Relaxed structures from a DFT study of gaseous AlMe(vinyl); name: methyl(vinyl)aluminium

They can include metastable forms and fragments. An ion may have rearranged or come apart. Learned potentials proposed many of the starting structures.

The neutral form of AlMe(vinyl) (1 Al, 3 C and 6 H atoms, doublet), relaxed in ωB97X-D3(BJ):
10
pbc="F F F"
Al -1.391 0.362 -0.395
C 0.074 1.317 -1.302
H -0.271 2.05 -2.033
H 0.723 0.601 -1.82
H 0.692 1.84 -0.563
C 0.467 -1.155 1.158
C -0.839 -0.97 0.936
H 1.226 -0.588 0.622
H 0.848 -1.876 1.88
H -1.529 -1.581 1.516

The cation of AlMe(vinyl) (1 Al, 3 C and 6 H atoms, charge +1, singlet), relaxed in ωB97X-D3(BJ):
10
pbc="F F F"
Al 0.496 -0.055 0.227
C 2.167 0.773 -0.164
H 2.896 0.027 -0.491
H 2.559 1.279 0.723
H 2.047 1.514 -0.96
C -2.238 -0.477 -0.198
C -1.19 -0.835 0.557
H -3.224 -0.906 -0.035
H -2.177 0.249 -1.005
H -1.337 -1.569 1.346

The anion of AlMe(vinyl) (1 Al, 3 C and 6 H atoms, charge -1, singlet), relaxed in ωB97X-D3(BJ):
10
pbc="F F F"
Al -0.102 -0.742 1.184
C -1.268 -1.633 -0.247
H -1.788 -2.543 0.074
H -2.027 -0.917 -0.603
H -0.648 -1.889 -1.122
C 1.43 1.727 0.441
C 0.556 0.808 0.013
H 1.827 1.686 1.458
H 1.799 2.557 -0.171
H 0.22 0.944 -1.026
